Relaxed crystal structures

Ni2AlSi3 (Pn-3m), relaxed in PBE:
{"group": "Pn-3m", "origin": 2, "cell": {"a": 5.466}, "sites": [["Ni", "4b", 0, 0, 0], ["Al", "2a", 0.25, 0.25, 0.25], ["Si", "6d", 0.25, 0.75, 0.75]]}

FeNi3BeSi3 (R3), relaxed in PBE:
{"group": "R3", "cell": {"a": 6.243, "c": 7.616}, "sites": [["Fe", "3a", 0, 0, 0.14], ["Be", "3a", 0, 0, 0.843], ["Ni", "9b", 0.3604, 0.4357, 0.2801], ["Si", "9b", 0.9542, 0.2333, 0.3729]]}

LiCoNi3Si3 (R3), relaxed in PBE:
{"group": "R3", "cell": {"a": 6.239, "c": 7.859}, "sites": [["Co", "3a", 0, 0, 0.146], ["Li", "3a", 0, 0, 0.8394], ["Ni", "9b", 0.3548, 0.4285, 0.2729], ["Si", "9b", 0.9565, 0.238, 0.3756]]}

Ni2BeSi2 (P-3m1), relaxed in PBE:
{"group": "P-3m1", "cell": {"a": 3.798, "c": 4.604}, "sites": [["Be", "1a", 0, 0, 0], ["Ni", "2d", "1/3", "2/3", 0.1561], ["Si", "2d", "1/3", "2/3", 0.6531]]}

Ni2Si (Pnma), relaxed in PBE:
{"group": "Pnma", "cell": {"a": 5.012, "b": 3.735, "c": 7.078}, "sites": [["Ni", "4c", 0.0407, 0.25, 0.2044], ["Ni", "4c", 0.17, 0.25, 0.5605], ["Si", "4c", 0.7125, 0.25, 0.6143]]}
